Relaxed crystal structures

Ni2Ru (Immm), relaxed in r2SCAN:
{"group": "Immm", "cell": {"a": 2.549, "b": 3.601, "c": 7.624}, "sites": [["Ru", "2a", 0, 0, 0], ["Ni", "4i", 0, 0, 0.3331]]}

Ni2Ru (Immm), relaxed in OFR2:
{"group": "Immm", "cell": {"a": 2.547, "b": 3.573, "c": 7.552}, "sites": [["Ru", "2a", 0, 0, 0], ["Ni", "4i", 0, 0, 0.3334]]}
